Relaxed structures from a DFT study of one added water molecule (whole or as two hydroxyls) in amorphous In-Zn oxide (In:Zn = 1:3)

They can include metastable forms and reference structures, such as a clean host or a free molecule. Learned potentials proposed many of the starting structures, and made any amorphous part.

A periodic cell (H2In18O82Zn54), relaxed in r2SCAN:
156
Lattice="12.4634 0 0 0 12.4634 0 0 0 12.4634" pbc="T T T"
In 0.791 6.992 0.035
O 0.524 4.911 0.09
O 10.475 3.594 0.186
O 10.088 6.999 0.215
Zn 8.04 7.248 0.153
O 3.29 3.621 0.526
Zn 11.133 5.245 0.795
Zn 3.852 5.456 0.794
O 6.251 11.736 0.823
O 6.191 2.543 0.87
In 10.526 9.048 0.944
O 0.684 1.899 1.166
Zn 9.038 2.731 1.151
Zn 6.822 4.472 1.215
Zn 3.04 8.312 1.246
O 4.928 8.858 1.203
Zn 4.327 2.163 1.321
Zn 10.089 12.064 1.28
Zn 1.544 3.725 1.378
O 0.083 8.428 1.393
Zn 0.782 10.447 1.366
O 8.953 10.413 1.438
In 4.372 11.034 1.388
O 3.355 0.465 1.455
Zn 6.815 0.848 1.724
O 2.441 6.54 1.66
O 8.814 0.981 1.889
O 2.518 10.027 1.993
O 5.395 5.566 2.053
O 7.719 7.397 2.083
O 11.577 11.051 2.086
O 8.426 4.196 2.377
O 11.307 5.782 2.642
In 9.251 6.226 2.833
In 5.765 7.664 2.804
O 10.116 8.296 2.921
Zn 0.314 1.645 3.044
O 1.242 3.428 3.315
Zn 4.932 4.174 3.263
O 4.229 2.323 3.399
In 12.09 7.878 3.503
In 8.562 9.539 3.487
Zn 3.063 0.656 3.556
O 6.51 9.561 3.613
Zn 2.858 6.591 3.683
O 4.093 11.439 3.696
O 6.72 0.659 3.78
O 11.03 1.106 3.867
Zn 0.129 4.889 3.856
O 1.2 0.172 4.042
In 8.857 0.713 3.967
O 3.854 8.284 4.022
In 2.616 10.005 4.2
Zn 5.939 11.39 4.235
In 11.736 11.513 4.151
O 1.062 6.598 4.306
Zn 8.053 3.897 4.356
O 0.478 9.669 4.351
O 3.618 5.011 4.501
O 9.36 11.24 4.559
Zn 2.697 3.316 4.656
O 6.196 3.866 4.755
O 8.756 5.672 4.802
Zn 5.64 1.968 4.861
O 6.066 7.011 4.889
O 8.841 2.335 5.297
O 11.559 4.102 5.312
Zn 10.83 2.314 5.426
O 11.238 7.317 5.402
Zn 5.427 8.856 5.376
Zn 5.217 5.405 5.589
O 2.786 1.697 5.686
Zn 10.429 5.555 5.727
O 8.724 8.75 5.703
Zn 7.767 7.061 5.802
O 6.247 10.732 6.016
Zn 1.014 0.731 6.093
Zn 0.545 6.76 6.233
O 12.067 11.651 6.26
Zn 0.399 9.878 6.41
O 2.384 10.083 6.412
In 8.287 10.65 6.599
O 1.465 5.116 6.703
O 5.762 1.804 6.83
O 12.031 1.879 6.898
Zn 7.884 1.868 7.014
Zn 0.188 3.725 6.967
In 10.33 8.159 7.184
O 4.839 8.658 7.263
O 8.631 0.143 7.505
In 3.736 1.232 7.514
O 4.87 5.3 7.513
O 0.074 8.28 7.474
O 10.412 6.007 7.612
O 7.557 6.825 7.726
Zn 2.964 8.685 7.679
O 10.088 10.255 7.699
Zn 10.774 12.265 7.659
Zn 5.438 10.5 7.786
O 7.844 3.561 8.006
Zn 5.599 7.039 8.001
O 1.693 0.611 8.056
In 2.823 4.975 8.212
Zn 2.274 11.267 8.152
In 5.798 3.478 8.293
Zn 8.646 5.311 8.325
O 4.184 11.802 8.452
O 3.706 3.025 8.554
O 7.236 10.204 8.58
O 2.616 7.099 8.739
H 10.206 2.073 8.8
Zn 0.243 1.681 9.01
O 0.166 3.863 8.979
Zn 11.44 5.321 9.141
O 10.603 1.311 9.241
O 1.79 9.772 9.248
H 0.034 10.827 9.189
Zn 7.503 12.101 9.201
Zn 0.817 8.02 9.272
Zn 7.593 8.353 9.269
O 9.55 8.206 9.37
O 11.805 11.469 9.434
In 9.927 10.203 9.833
O 6.253 0.842 9.947
O 5.969 7.434 9.885
O 9.69 5.305 10.043
O 2.679 4.834 10.346
O 5.68 3.818 10.405
Zn 4.685 12.258 10.423
O 12.304 6.855 10.456
Zn 3.162 6.754 10.585
Zn 3.765 3.191 10.718
Zn 10.314 7.096 10.743
Zn 0.96 4.019 10.798
O 8.653 11.578 10.769
Zn 9.464 0.921 10.884
O 0.724 2.026 10.923
Zn 6.035 5.66 10.888
Zn 2.416 10.067 11.055
O 3.702 1.312 11.17
Zn 6.492 2.183 11.32
Zn 8.956 4.16 11.31
O 4.308 10.515 11.414
Zn 11.978 11.523 11.427
O 11.068 9.767 11.544
O 8.407 2.349 11.606
In 5.375 8.636 11.592
O 2.324 8.196 11.736
O 7.468 8.877 11.688
O 4.598 6.582 11.867
O 7.55 5.407 12.113
O 1.313 11.354 12.089
O 10.864 0.439 12.176
In 2.018 0.899 12.289
Zn 11.738 2.184 12.288
Zn 7.668 10.713 12.423

A periodic cell (H2In18O82Zn54), relaxed in HSE06:
156
Lattice="12.4634 0 0 0 12.4634 0 0 0 12.4634" pbc="T T T"
In 0.78 7.001 0.038
O 0.515 4.933 0.088
O 10.479 3.587 0.198
O 10.085 7.001 0.211
Zn 8.039 7.23 0.16
O 3.292 3.63 0.531
Zn 11.127 5.241 0.805
Zn 3.857 5.466 0.798
O 6.197 2.531 0.874
In 10.517 9.029 0.949
O 6.251 11.71 0.856
O 0.703 1.899 1.161
Zn 9.037 2.721 1.155
Zn 6.825 4.477 1.226
Zn 3.047 8.306 1.234
O 4.933 8.844 1.206
Zn 4.324 2.162 1.301
Zn 10.102 12.058 1.296
O 3.368 0.449 1.432
Zn 1.544 3.732 1.366
O 0.066 8.417 1.399
Zn 0.783 10.436 1.371
O 8.974 10.403 1.449
In 4.37 11.019 1.379
Zn 6.82 0.836 1.733
O 2.437 6.542 1.655
O 8.819 0.973 1.906
O 2.525 10.019 1.988
O 5.391 5.565 2.06
O 7.715 7.35 2.083
O 11.593 11.063 2.11
O 8.428 4.193 2.381
O 11.283 5.787 2.65
In 5.783 7.666 2.805
In 9.244 6.221 2.85
O 10.106 8.295 2.928
Zn 0.308 1.665 3.038
O 1.223 3.449 3.306
Zn 4.92 4.172 3.268
O 4.216 2.316 3.388
Zn 3.068 0.63 3.521
In 12.078 7.89 3.511
In 8.588 9.559 3.505
O 6.545 9.547 3.599
Zn 2.845 6.585 3.675
O 4.093 11.415 3.685
O 6.725 0.653 3.792
O 11.027 1.11 3.868
Zn 0.114 4.904 3.866
O 1.204 0.204 4.037
In 8.857 0.711 3.975
O 3.861 8.276 4.016
In 11.769 11.54 4.15
In 2.63 9.981 4.191
Zn 5.947 11.372 4.215
O 1.05 6.616 4.304
O 0.497 9.675 4.332
Zn 8.046 3.901 4.359
O 3.607 5.007 4.5
Zn 2.696 3.296 4.621
O 9.348 11.25 4.567
O 6.188 3.865 4.75
O 8.753 5.676 4.807
Zn 5.636 1.969 4.857
O 6.072 7.017 4.887
O 8.838 2.331 5.29
O 11.549 4.123 5.326
Zn 10.829 2.329 5.418
O 11.237 7.341 5.406
Zn 5.428 8.85 5.375
Zn 5.209 5.411 5.574
O 2.793 1.708 5.698
Zn 10.424 5.582 5.731
O 8.738 8.761 5.726
Zn 7.771 7.075 5.805
O 6.256 10.714 5.996
Zn 1.019 0.751 6.097
Zn 0.538 6.77 6.232
O 12.072 11.648 6.246
Zn 0.414 9.879 6.39
O 2.392 10.085 6.398
In 8.282 10.653 6.61
O 1.444 5.135 6.743
O 5.75 1.82 6.835
O 12.029 1.888 6.887
Zn 7.875 1.872 7.011
Zn 0.169 3.737 6.983
In 10.337 8.18 7.189
O 4.832 8.662 7.262
O 8.614 0.142 7.501
In 3.73 1.25 7.512
O 4.862 5.311 7.503
O 0.07 8.296 7.473
O 10.404 6.038 7.613
O 7.545 6.833 7.726
Zn 2.964 8.696 7.684
O 10.078 10.263 7.712
Zn 10.783 12.237 7.66
Zn 5.434 10.509 7.761
O 7.826 3.575 7.993
Zn 5.59 7.048 8.011
O 1.696 0.62 8.056
Zn 2.289 11.278 8.14
In 2.833 4.991 8.204
In 5.792 3.499 8.27
Zn 8.641 5.322 8.325
O 4.19 11.825 8.434
O 3.71 3.043 8.534
O 7.224 10.206 8.565
O 2.619 7.105 8.738
H 10.223 2.024 8.785
Zn 0.246 1.687 9.015
O 0.119 3.855 8.992
Zn 11.426 5.338 9.142
O 10.615 1.269 9.232
Zn 7.59 8.358 9.244
O 1.794 9.787 9.244
H 0.066 10.796 9.217
Zn 7.514 12.086 9.206
Zn 0.824 8.026 9.265
O 9.548 8.223 9.373
O 11.823 11.424 9.446
In 9.948 10.198 9.844
O 5.973 7.439 9.893
O 6.269 0.805 9.988
O 9.68 5.316 10.044
O 2.671 4.828 10.323
O 5.681 3.815 10.38
Zn 4.68 12.258 10.421
O 12.304 6.867 10.457
Zn 3.147 6.746 10.587
Zn 3.769 3.184 10.687
Zn 10.316 7.105 10.739
Zn 0.953 4.026 10.79
O 8.671 11.558 10.766
Zn 9.471 0.904 10.892
O 0.728 2.033 10.931
Zn 6.032 5.656 10.89
Zn 2.414 10.062 11.061
O 3.679 1.31 11.159
Zn 6.511 2.19 11.311
Zn 8.969 4.165 11.32
O 4.31 10.492 11.416
Zn 11.976 11.513 11.436
O 8.424 2.347 11.601
In 5.381 8.627 11.598
O 11.061 9.761 11.565
O 2.303 8.186 11.734
O 7.453 8.865 11.717
O 4.591 6.588 11.857
O 7.542 5.393 12.109
O 1.314 11.358 12.096
O 10.869 0.434 12.187
In 2.015 0.895 12.285
Zn 11.745 2.176 12.296
Zn 7.672 10.694 12.445

A periodic cell (In18O81Zn54), relaxed in r2SCAN:
153
Lattice="12.4634 0 0 0 12.4634 0 0 0 12.4634" pbc="T T T"
O 0.495 4.859 0.072
Zn 8.038 7.199 0.144
O 10.435 3.59 0.185
O 10.091 7.012 0.167
O 3.287 3.578 0.525
O 6.204 2.49 0.832
Zn 11.107 5.245 0.775
Zn 3.844 5.417 0.779
O 6.229 11.686 0.848
In 10.54 9.057 0.869
Zn 9.028 2.679 1.13
O 0.692 1.876 1.181
Zn 6.812 4.434 1.216
Zn 3.012 8.261 1.233
O 4.907 8.795 1.193
Zn 4.328 2.108 1.282
O 0.066 8.387 1.328
Zn 0.758 10.416 1.255
Zn 10.071 12.021 1.294
O 3.341 0.413 1.419
Zn 1.539 3.704 1.379
O 8.946 10.368 1.422
In 4.35 10.974 1.356
O 2.418 6.486 1.644
Zn 6.793 0.803 1.727
O 8.787 0.947 1.888
O 2.482 9.995 1.938
O 5.371 5.504 2.054
O 7.702 7.333 2.074
O 11.569 10.981 2.057
O 8.415 4.15 2.368
O 11.29 5.731 2.64
In 9.238 6.184 2.842
In 5.75 7.607 2.795
O 10.112 8.257 2.873
Zn 0.3 1.625 3.056
Zn 4.88 4.101 3.25
O 1.222 3.402 3.317
O 4.193 2.245 3.401
Zn 3.036 0.59 3.479
In 12.076 7.817 3.472
In 8.568 9.492 3.469
O 6.515 9.498 3.62
Zn 2.838 6.528 3.667
O 4.082 11.377 3.662
O 6.702 0.606 3.773
O 11.021 1.046 3.872
Zn 0.086 4.829 3.885
O 1.2 0.139 4.015
In 8.838 0.661 3.959
O 3.849 8.219 3.985
In 11.766 11.454 4.108
In 2.613 9.94 4.167
Zn 5.923 11.334 4.223
Zn 8.031 3.85 4.339
O 1.045 6.533 4.301
O 0.483 9.596 4.315
O 3.597 4.957 4.507
O 9.346 11.192 4.56
Zn 2.653 3.276 4.684
O 6.173 3.804 4.721
O 8.747 5.618 4.806
Zn 5.625 1.909 4.859
O 6.071 6.959 4.881
O 8.81 2.284 5.282
Zn 10.788 2.228 5.449
O 11.54 4.002 5.355
O 11.22 7.248 5.38
Zn 5.449 8.809 5.366
Zn 5.224 5.346 5.566
Zn 10.419 5.487 5.736
O 8.747 8.718 5.736
O 2.672 1.703 5.759
Zn 7.773 7.029 5.798
O 6.281 10.714 6.01
Zn 0.973 0.674 6.118
Zn 0.524 6.668 6.225
O 12.098 11.572 6.207
Zn 0.424 9.8 6.38
O 2.399 10.02 6.378
In 8.323 10.634 6.599
O 1.371 4.993 6.746
O 5.723 1.739 6.82
O 11.865 1.715 7.007
Zn 7.904 1.851 7.026
Zn 0.079 3.601 7.062
In 10.351 8.125 7.183
O 4.871 8.623 7.247
O 0.081 8.21 7.443
O 8.662 0.139 7.537
In 3.697 1.169 7.521
O 4.855 5.228 7.487
O 10.392 5.97 7.61
Zn 10.797 12.25 7.574
O 7.525 6.781 7.712
Zn 2.998 8.64 7.678
O 10.171 10.255 7.724
Zn 5.453 10.476 7.764
O 7.796 3.545 7.971
Zn 5.562 6.968 7.986
O 1.648 0.517 8.081
In 2.817 4.906 8.177
Zn 2.225 11.184 8.159
In 5.768 3.398 8.291
Zn 8.618 5.271 8.312
O 4.16 11.738 8.442
O 3.68 2.962 8.562
O 7.28 10.189 8.565
O 2.631 7.014 8.693
O 12.454 3.712 9.033
Zn 0.163 1.473 9.081
Zn 11.391 5.268 9.15
Zn 0.823 7.974 9.24
Zn 7.566 8.288 9.207
O 1.898 9.643 9.213
Zn 7.46 12.112 9.195
O 9.521 8.208 9.336
O 11.098 0.048 9.549
In 9.789 10.236 9.799
O 6.185 0.846 9.89
O 5.95 7.394 9.866
O 9.633 5.307 10.04
O 2.623 4.77 10.32
O 5.664 3.775 10.4
O 12.284 6.818 10.418
Zn 4.643 12.227 10.405
Zn 3.146 6.688 10.55
Zn 3.746 3.152 10.717
Zn 10.291 7.094 10.693
Zn 0.915 3.944 10.769
O 8.525 11.552 10.812
Zn 9.548 0.787 10.86
O 0.673 1.962 10.946
Zn 6.037 5.616 10.874
Zn 2.4 10.017 11.036
O 3.664 1.272 11.165
Zn 11.925 11.642 11.202
Zn 6.528 2.144 11.283
Zn 8.945 4.102 11.278
O 11.056 9.865 11.426
O 4.29 10.48 11.423
O 8.465 2.256 11.482
In 5.353 8.581 11.58
O 2.322 8.14 11.713
O 7.442 8.825 11.699
O 4.58 6.522 11.837
O 1.228 11.332 11.965
O 7.543 5.351 12.107
O 10.862 0.447 12.27
In 1.981 0.851 12.281
Zn 11.718 2.183 12.35
Zn 7.622 10.661 12.436
In 0.783 6.935 12.453

A periodic cell (H2In18O82Zn54), relaxed in r2SCAN:
156
Lattice="12.4634 0 0 0 12.4634 0 0 0 12.4634" pbc="T T T"
O 0.489 4.872 0.013
O 10.463 3.59 0.165
O 10.092 7.021 0.202
Zn 8.033 7.252 0.171
O 3.256 3.588 0.48
Zn 11.121 5.243 0.773
Zn 3.837 5.418 0.764
O 6.252 11.719 0.79
O 6.123 2.525 0.908
In 10.562 9.076 0.893
O 0.683 1.886 1.112
Zn 9.033 2.726 1.162
Zn 6.797 4.436 1.22
Zn 3.026 8.247 1.215
O 4.919 8.795 1.164
Zn 10.07 12.044 1.223
Zn 4.269 2.138 1.319
Zn 1.507 3.73 1.334
O 0.091 8.383 1.34
Zn 0.789 10.402 1.257
In 4.376 10.988 1.321
O 3.339 0.416 1.417
O 8.949 10.386 1.395
O 2.412 6.478 1.643
Zn 6.806 0.83 1.701
O 8.807 0.96 1.872
O 2.519 9.988 1.913
O 5.354 5.53 2.048
O 11.584 11.016 1.992
O 7.724 7.394 2.108
O 8.421 4.193 2.365
O 11.311 5.716 2.646
In 9.262 6.212 2.843
In 5.744 7.615 2.785
O 10.148 8.276 2.88
Zn 0.303 1.614 2.993
O 1.222 3.393 3.279
Zn 4.9 4.134 3.262
O 4.195 2.277 3.394
In 8.555 9.48 3.437
Zn 3.056 0.584 3.502
In 12.107 7.782 3.472
O 6.496 9.513 3.599
O 4.094 11.376 3.641
Zn 2.842 6.502 3.668
O 6.717 0.617 3.753
O 11.038 1.049 3.848
In 8.859 0.658 3.934
Zn 0.084 4.794 3.92
O 1.199 0.139 3.959
O 3.855 8.192 3.953
In 2.638 9.919 4.13
In 11.767 11.438 4.054
Zn 5.934 11.348 4.199
Zn 8.063 3.855 4.323
O 1.06 6.489 4.338
O 0.508 9.582 4.264
O 9.358 11.187 4.51
Zn 2.672 3.239 4.625
O 3.602 4.944 4.552
O 6.204 3.813 4.712
Zn 5.65 1.923 4.823
O 8.769 5.618 4.801
O 6.075 6.952 4.869
O 8.841 2.288 5.262
Zn 5.48 8.814 5.347
Zn 10.833 2.198 5.445
O 11.551 3.984 5.406
O 11.229 7.232 5.372
Zn 5.253 5.341 5.582
O 2.755 1.631 5.672
O 8.721 8.717 5.66
Zn 10.426 5.472 5.754
Zn 7.779 7.023 5.78
Zn 1.014 0.647 6.045
O 6.273 10.724 5.986
O 12.139 11.547 6.13
Zn 0.515 6.632 6.256
Zn 0.441 9.776 6.334
O 2.426 9.972 6.338
In 8.313 10.628 6.556
O 5.795 1.756 6.797
O 1.3 4.952 6.866
O 11.925 1.655 7.001
Zn 7.899 1.819 6.956
In 10.334 8.142 7.141
Zn 0.006 3.565 7.193
O 4.899 8.605 7.223
O 0.086 8.213 7.428
O 8.692 0.125 7.484
In 3.761 1.155 7.462
O 4.945 5.206 7.512
Zn 10.825 12.224 7.476
O 10.367 6.014 7.612
Zn 3.026 8.589 7.635
O 10.153 10.24 7.598
O 7.565 6.823 7.702
Zn 5.473 10.451 7.752
O 1.75 0.454 7.971
Zn 5.624 6.98 7.99
O 7.894 3.484 8.077
In 2.893 4.895 8.126
Zn 2.313 11.125 8.09
In 5.825 3.346 8.348
Zn 8.605 5.327 8.345
O 4.221 11.747 8.422
O 3.718 2.938 8.519
O 7.273 10.22 8.551
O 2.651 6.987 8.659
H 9.17 2.737 8.978
Zn 0.287 1.108 9.084
O 12.109 3.738 9.123
Zn 11.364 5.476 9.204
Zn 0.841 8.012 9.218
O 1.976 9.622 9.19
Zn 7.482 12.127 9.16
H 10.751 2.829 9.331
O 9.558 8.314 9.337
Zn 7.608 8.378 9.296
O 9.928 2.248 9.399
O 11.444 12.06 9.389
In 9.964 10.357 9.723
O 6.232 0.913 9.871
O 5.988 7.412 9.866
O 9.561 5.424 10.086
O 2.547 4.734 10.253
O 5.624 3.806 10.418
O 12.265 6.898 10.408
Zn 4.686 12.248 10.371
Zn 3.106 6.656 10.525
Zn 3.7 3.17 10.713
Zn 0.83 3.913 10.68
Zn 10.252 7.225 10.739
O 8.601 11.629 10.745
O 0.685 1.899 10.847
Zn 9.37 0.977 10.929
Zn 6.041 5.642 10.877
Zn 2.424 10.02 11.019
O 3.688 1.278 11.138
Zn 8.93 4.184 11.33
Zn 11.957 11.601 11.255
Zn 6.421 2.179 11.355
O 4.312 10.499 11.401
O 11.066 9.832 11.455
In 5.346 8.587 11.557
O 8.304 2.399 11.719
O 2.32 8.138 11.693
O 7.442 8.855 11.668
O 4.543 6.521 11.8
O 1.274 11.326 11.978
O 10.814 0.469 12.147
O 7.506 5.419 12.152
In 2.007 0.85 12.259
Zn 11.72 2.176 12.27
In 0.774 6.948 12.439
Zn 7.665 10.698 12.371

A periodic cell (H2In18O82Zn54), relaxed in HSE06:
156
Lattice="12.4634 0 0 0 12.4634 0 0 0 12.4634" pbc="T T T"
O 0.479 4.895 0.013
O 10.467 3.586 0.183
O 10.092 7.03 0.198
Zn 8.036 7.236 0.181
O 3.259 3.594 0.486
Zn 11.115 5.244 0.785
Zn 3.843 5.425 0.765
O 6.253 11.693 0.824
O 6.126 2.514 0.912
In 10.556 9.064 0.898
O 0.7 1.885 1.108
Zn 9.032 2.719 1.172
Zn 6.802 4.439 1.23
Zn 3.035 8.239 1.198
O 4.925 8.78 1.166
Zn 10.082 12.042 1.245
Zn 4.266 2.134 1.3
Zn 1.508 3.737 1.323
O 0.074 8.373 1.342
Zn 0.791 10.388 1.256
In 4.377 10.97 1.308
O 3.351 0.398 1.389
O 8.969 10.378 1.406
O 2.408 6.479 1.632
Zn 6.809 0.82 1.71
O 8.81 0.954 1.894
O 2.526 9.979 1.906
O 11.598 11.021 2.012
O 5.352 5.526 2.055
O 7.721 7.351 2.112
O 8.422 4.191 2.374
O 11.286 5.726 2.655
In 5.758 7.613 2.787
In 9.253 6.208 2.864
O 10.138 8.276 2.886
Zn 0.298 1.635 2.989
O 1.203 3.412 3.272
Zn 4.889 4.126 3.264
O 4.18 2.264 3.386
Zn 3.062 0.556 3.459
In 12.093 7.793 3.478
In 8.575 9.496 3.455
O 6.527 9.498 3.587
O 4.095 11.35 3.63
Zn 2.829 6.496 3.652
O 6.717 0.612 3.765
O 11.035 1.047 3.847
In 8.855 0.654 3.945
Zn 0.07 4.809 3.923
O 3.864 8.18 3.943
O 1.206 0.173 3.957
In 11.81 11.464 4.049
In 2.655 9.891 4.117
O 0.528 9.586 4.242
Zn 5.942 11.33 4.18
Zn 8.053 3.857 4.329
O 1.048 6.507 4.33
O 3.59 4.939 4.538
O 9.334 11.195 4.525
Zn 2.665 3.223 4.601
O 6.192 3.812 4.71
Zn 5.644 1.923 4.823
O 8.765 5.619 4.81
O 6.081 6.957 4.87
O 8.835 2.279 5.258
Zn 5.489 8.809 5.348
Zn 10.828 2.21 5.435
O 11.54 3.999 5.414
O 11.23 7.248 5.374
Zn 5.235 5.35 5.563
O 2.756 1.653 5.7
O 8.735 8.722 5.684
Zn 10.422 5.493 5.76
Zn 7.782 7.031 5.789
O 6.286 10.704 5.967
Zn 1.019 0.661 6.054
O 12.144 11.544 6.114
Zn 0.514 6.637 6.252
Zn 0.457 9.775 6.309
O 2.435 9.969 6.321
In 8.313 10.629 6.564
O 5.785 1.776 6.807
O 1.29 4.962 6.887
O 11.919 1.654 6.988
Zn 7.892 1.821 6.961
In 10.346 8.159 7.143
Zn 12.457 3.567 7.198
O 4.893 8.609 7.222
O 0.087 8.225 7.421
O 8.681 0.12 7.482
In 3.756 1.175 7.471
O 4.922 5.22 7.497
Zn 10.835 12.215 7.476
O 10.362 6.043 7.612
Zn 3.027 8.594 7.639
O 10.15 10.244 7.608
O 7.547 6.82 7.708
Zn 5.473 10.458 7.728
O 1.755 0.455 7.977
Zn 5.609 6.986 8.001
O 7.882 3.494 8.076
In 2.883 4.903 8.126
Zn 2.341 11.128 8.069
In 5.818 3.387 8.315
Zn 8.607 5.337 8.352
O 4.232 11.769 8.403
O 3.726 2.957 8.507
O 7.265 10.218 8.536
O 2.651 6.987 8.658
H 9.169 2.737 8.983
Zn 0.298 1.089 9.099
O 12.094 3.747 9.124
Zn 11.355 5.485 9.202
Zn 0.847 8.02 9.209
O 1.986 9.633 9.182
Zn 7.494 12.109 9.167
H 10.742 2.831 9.331
O 9.557 8.329 9.338
Zn 7.605 8.373 9.262
O 9.923 2.256 9.405
O 11.452 12.048 9.394
In 9.975 10.354 9.728
O 6.247 0.868 9.92
O 5.988 7.418 9.873
O 9.562 5.433 10.09
O 2.544 4.727 10.241
O 5.63 3.803 10.39
O 12.268 6.909 10.406
Zn 4.682 12.245 10.374
Zn 3.096 6.649 10.526
Zn 3.709 3.161 10.683
Zn 0.826 3.918 10.673
Zn 10.262 7.237 10.735
O 8.62 11.612 10.744
Zn 9.368 0.969 10.944
O 0.683 1.904 10.853
Zn 6.038 5.64 10.883
Zn 2.424 10.014 11.018
O 3.658 1.272 11.122
Zn 6.439 2.189 11.345
Zn 8.946 4.189 11.344
Zn 11.946 11.593 11.27
O 4.314 10.476 11.406
O 11.057 9.827 11.466
In 5.358 8.579 11.564
O 8.315 2.401 11.729
O 2.301 8.127 11.688
O 7.432 8.843 11.696
O 4.54 6.528 11.793
O 1.272 11.328 11.978
O 7.502 5.407 12.149
O 10.813 0.467 12.161
In 2.002 0.845 12.254
Zn 11.724 2.168 12.28
In 0.764 6.957 12.438
Zn 7.67 10.681 12.39

A periodic cell (In18O81Zn54), relaxed in r2SCAN:
153
Lattice="12.4634 0 0 0 12.4634 0 0 0 12.4634" pbc="T T T"
Zn 7.619 10.674 0.008
O 0.48 4.851 0.07
O 10.088 6.994 0.127
Zn 8.047 7.184 0.13
O 10.438 3.592 0.227
O 3.307 3.591 0.505
Zn 4.362 1.968 0.795
O 6.224 2.482 0.83
Zn 11.11 5.264 0.781
Zn 3.864 5.424 0.805
In 10.503 9.025 0.855
O 6.232 11.706 0.885
O 0.704 1.848 1.203
Zn 9.031 2.675 1.161
Zn 6.81 4.453 1.238
O 4.924 8.784 1.209
Zn 0.746 10.365 1.243
Zn 1.552 3.699 1.347
Zn 3.027 8.25 1.255
O 0.041 8.38 1.312
In 4.363 10.943 1.35
Zn 10.076 12.021 1.332
O 3.351 0.398 1.376
O 8.952 10.373 1.449
O 2.41 6.476 1.637
Zn 6.792 0.819 1.784
O 8.79 0.95 1.932
O 2.479 9.988 1.938
O 5.35 5.429 2.11
O 7.681 7.276 2.058
O 11.592 10.997 2.077
O 8.41 4.143 2.383
O 11.277 5.75 2.648
In 5.752 7.57 2.818
In 9.226 6.175 2.863
O 10.087 8.255 2.871
Zn 0.317 1.676 3.096
Zn 4.8 3.958 3.239
Zn 3.035 0.562 3.338
O 1.207 3.453 3.263
In 12.063 7.838 3.462
In 8.575 9.512 3.503
O 6.52 9.48 3.648
O 4.09 11.358 3.628
O 4.015 2.197 3.732
Zn 2.836 6.513 3.666
O 6.696 0.631 3.816
O 11.044 1.058 3.895
Zn 0.095 4.867 3.875
In 8.841 0.685 4.006
O 3.867 8.195 3.977
O 1.259 0.233 4.124
In 11.821 11.479 4.098
In 2.644 9.911 4.167
Zn 5.921 11.339 4.22
Zn 8.003 3.858 4.347
O 1.04 6.571 4.293
O 0.513 9.606 4.3
O 3.589 4.955 4.494
O 9.305 11.212 4.601
Zn 2.574 3.305 4.708
O 6.157 3.758 4.704
O 8.787 5.594 4.835
Zn 5.594 1.874 4.95
O 6.083 6.932 4.899
O 8.849 2.327 5.306
O 11.66 3.999 5.398
O 11.207 7.277 5.378
Zn 5.494 8.8 5.386
Zn 10.831 2.276 5.458
Zn 5.213 5.302 5.551
Zn 10.489 5.464 5.737
Zn 7.789 7.002 5.806
O 8.721 8.723 5.755
O 6.258 10.752 6.02
Zn 0.802 0.681 6.172
O 1.989 2.313 6.231
Zn 0.509 6.75 6.22
O 12.062 11.528 6.19
Zn 0.44 9.795 6.368
O 2.414 10.011 6.377
In 8.29 10.651 6.613
O 5.316 1.766 6.846
O 1.333 5.19 6.89
Zn 0.421 3.464 6.961
O 11.632 1.625 7.11
Zn 8.269 1.964 7.167
In 10.333 8.147 7.189
O 4.905 8.646 7.256
O 4.863 5.186 7.491
O 0.044 8.261 7.471
O 8.63 0.162 7.582
In 3.406 1.301 7.6
O 10.346 5.984 7.589
Zn 10.765 12.244 7.596
O 7.497 6.782 7.717
Zn 3.033 8.658 7.685
O 10.117 10.279 7.75
Zn 5.398 10.554 7.76
O 7.756 3.558 7.995
Zn 5.528 6.947 7.988
O 1.516 0.451 8.121
In 2.826 4.971 8.227
Zn 2.211 11.158 8.17
In 5.713 3.3 8.302
Zn 8.588 5.299 8.334
O 4.09 11.797 8.478
O 7.239 10.216 8.573
O 3.591 3.019 8.727
O 2.716 7.07 8.739
O 0.051 3.642 8.966
Zn 11.381 5.132 8.987
Zn 0.019 1.515 9.101
Zn 0.843 7.96 9.234
Zn 7.54 8.301 9.162
O 1.903 9.632 9.232
Zn 7.427 12.128 9.217
O 9.499 8.191 9.337
O 11.053 0.028 9.598
In 9.731 10.221 9.826
O 6.168 0.908 9.868
O 5.947 7.404 9.869
O 9.69 5.246 10.006
O 5.669 3.789 10.402
O 2.578 4.864 10.383
O 12.326 6.816 10.425
Zn 4.631 12.274 10.393
Zn 3.184 6.74 10.597
Zn 10.349 7.041 10.637
Zn 0.889 3.966 10.744
Zn 3.721 3.259 10.768
O 8.484 11.56 10.835
Zn 9.554 0.767 10.886
Zn 6.057 5.626 10.866
O 0.652 1.971 10.959
Zn 2.427 10.016 11.039
Zn 11.896 11.619 11.216
O 3.713 1.331 11.3
Zn 6.588 2.195 11.252
Zn 8.985 4.112 11.306
O 11.015 9.86 11.437
O 4.309 10.507 11.441
O 8.5 2.257 11.489
In 5.377 8.591 11.594
O 7.458 8.837 11.728
O 2.348 8.164 11.755
O 4.627 6.528 11.874
O 1.211 11.304 11.957
O 7.559 5.33 12.103
O 10.865 0.442 12.307
In 1.916 0.815 12.266
Zn 11.713 2.184 12.391
In 0.799 6.927 12.438
